Relaxed point defects in Zn4Te3Se (P-43m)

Each is one defect in a periodic cell, named by the atoms that it adds and removes. Nearby atoms may have rearranged, and its site needn't be the most stable one. Unless it was free, the lattice is the bulk crystal's, which may come from another functional.

One interstitial As atom (AsSe8Te24Zn32, net moment 1 μB), relaxed in r2SCAN+rVV10 with the lattice free:
65
Lattice="-11.9635 0.0008 0.0164 -0.0164 0.0013 11.9628 11.9464 12.1441 11.9478" pbc="T T T"
Te 0 2.901 2.901
Zn 1.652 4.357 4.317
Zn -7.377 1.408 4.509
Zn -1.453 1.386 4.511
Zn -4.53 4.576 4.557
Te -3.127 2.832 5.952
Te -8.895 2.902 5.985
As 0.008 4.953 5.954
Se -5.975 6.035 5.981
Zn -10.506 1.387 7.438
Zn -7.442 4.584 7.401
Zn -4.509 7.494 7.398
Zn -4.648 1.375 7.46
Zn -1.606 4.167 7.572
Te -2.948 5.997 8.916
Te 2.934 6.051 8.914
Te -6.001 3.04 8.983
Te 5.989 9.031 8.959
Te 0.016 2.835 9.094
Zn -7.413 1.452 10.53
Zn -4.528 4.622 10.496
Zn 1.411 4.576 10.498
Zn -1.429 7.493 10.477
Zn 4.524 7.466 10.485
Zn 7.394 10.619 10.522
Zn -1.492 1.376 10.615
Zn 1.473 10.74 10.607
Se -5.978 6.044 11.947
Se -0.012 6.035 11.944
Te -3.007 9.032 11.943
Te 3.002 9.059 11.937
Se 5.972 12.111 11.944
Te -8.972 3.025 11.954
Te -3.015 3.041 11.969
Se -0.017 12.113 11.998
Zn -1.479 10.65 13.347
Zn -10.504 1.409 13.361
Zn -4.562 1.452 13.381
Zn -7.407 4.591 13.375
Zn -1.432 4.584 13.41
Zn -4.532 7.466 13.409
Zn 1.429 7.495 13.356
Zn 4.545 10.63 13.371
Te 0.036 9.166 14.848
Te -5.986 3.025 14.94
Te 3.009 6.056 14.907
Te 5.979 9.059 14.914
Te 3.009 12.116 14.906
Te 8.935 12.101 14.886
Te -2.961 6.052 14.999
Zn -1.627 7.878 16.329
Zn 7.308 10.741 16.442
Zn 4.559 7.495 16.486
Zn 1.438 10.695 16.477
Te 3.068 9.166 17.879
Te 8.806 9.255 17.929
Se -0.02 12.106 17.936
Se 5.917 12.113 17.932
Se -0.426 7.185 18.343
Zn 4.569 10.65 19.394
Zn 10.472 10.698 19.39
Zn 1.589 7.878 19.543
Te 3.012 12.102 20.944
Te 8.902 12.123 20.961
Te -0.029 9.255 21.072
